Relaxed structures from a DFT study of the aqueous cleavage of the Si-H bond of Si(OH)F2-H by F⁻; 3 further explicit waters

They can include metastable forms and fragments. Learned potentials proposed many of the starting structures.

The reactants' complex (3 F, 8 H, 4 O and 1 Si atoms, charge -1, singlet), relaxed in B3LYP-D4 in a continuum of water:
16
pbc="F F F"
O 0.777 1.448 1.387
Si -0.318 2.239 0.554
F -0.286 1.859 -1.018
F -1.822 1.845 0.982
H -0.173 3.688 0.669
F 1.017 -0.956 1.521
O -1.513 -1.633 0.879
O -0.924 -0.976 -1.851
O 1.612 -1.575 -0.957
H 2.303 -0.967 -1.26
H -0.603 -1.425 1.195
H -1.464 -1.427 -0.077
H -0.966 -0.007 -1.851
H 1.46 -1.341 -0.002
H 0.881 0.401 1.451
H 0.019 -1.174 -1.623

The products' complex (3 F, 8 H, 4 O and 1 Si atoms, charge -1, singlet), relaxed in B3LYP-D4 in a continuum of water:
16
pbc="F F F"
O 0.283 1.812 0.076
Si -0.559 1.045 -1.153
F -1.39 1.959 -2.238
F -1.925 0.99 -0.16
H 2.664 -1.125 -0.239
F 0.81 1.116 -2.187
O -0.757 -2.01 1.096
O -0.62 -0.626 -1.294
O 0.268 0.25 2.457
H 2.202 -0.979 0.348
H -1.688 -2.178 1.304
H -0.099 -0.577 2.074
H -0.77 -1.563 0.216
H 0.089 -0.999 -1.838
H 1.2 2.024 -0.155
H 0.292 0.862 1.691

An intermediate (3 F, 8 H, 4 O and 1 Si atoms, charge -1, singlet), relaxed in B3LYP-D4 in a continuum of water:
16
pbc="F F F"
O 1.66 -1.252 -0.039
Si 0.681 -1.811 -1.252
F -0.81 -2.366 -0.803
F 1.316 -3.392 -1.087
H 1.036 -1.804 -2.687
F -0.055 -0.223 -1.489
O -2.194 0.598 -0.073
O -0.796 1.676 2.011
O 1.665 1.359 0.849
H 1.592 -0.297 0.2
H -2.713 -0.184 0.17
H -1.447 0.249 -0.611
H -1.079 2.596 2.119
H -1.374 1.309 1.294
H 0.788 1.54 1.272
H 1.73 2 0.126

An intermediate (3 F, 8 H, 4 O and 1 Si atoms, charge -1, singlet), relaxed in B3LYP-D4 in a continuum of water:
16
pbc="F F F"
O -1.38 0.33 -1.343
Si 0.261 0.482 -1.727
F 0.496 -1.147 -1.255
F 0.02 2.145 -2.201
H 0.764 0.181 -3.086
F 1.99 -2.015 2.525
O -1.901 -0.679 1.155
O 1.31 0.966 -0.489
O 0.649 -0.083 1.94
H -0.288 -0.35 1.75
H -1.778 -0.365 0.225
H -2.061 -1.632 1.08
H 1.419 1.927 -0.434
H 0.963 0.309 1.085
H -1.886 1.143 -1.491
H 1.423 -1.212 2.266

An intermediate (3 F, 8 H, 4 O and 1 Si atoms, charge -1, singlet), relaxed in B3LYP-D4 in a continuum of water:
16
pbc="F F F"
O 1.01 0.217 0.969
Si -0.601 0.572 1.529
F -0.122 1.777 2.62
F -0.47 -0.72 2.665
H -2.058 0.698 1.83
F -0.762 1.619 0.191
O 1.816 0.489 -1.547
O -1.29 -0.957 0.195
O -0.499 -0.655 -2.363
H -1.014 -0.84 -0.758
H 2.597 -0.07 -1.674
H 1.565 0.381 -0.584
H -0.947 -1.825 0.46
H 0.374 -0.215 -2.19
H 1.433 -0.483 1.484
H -1.032 0.009 -2.827
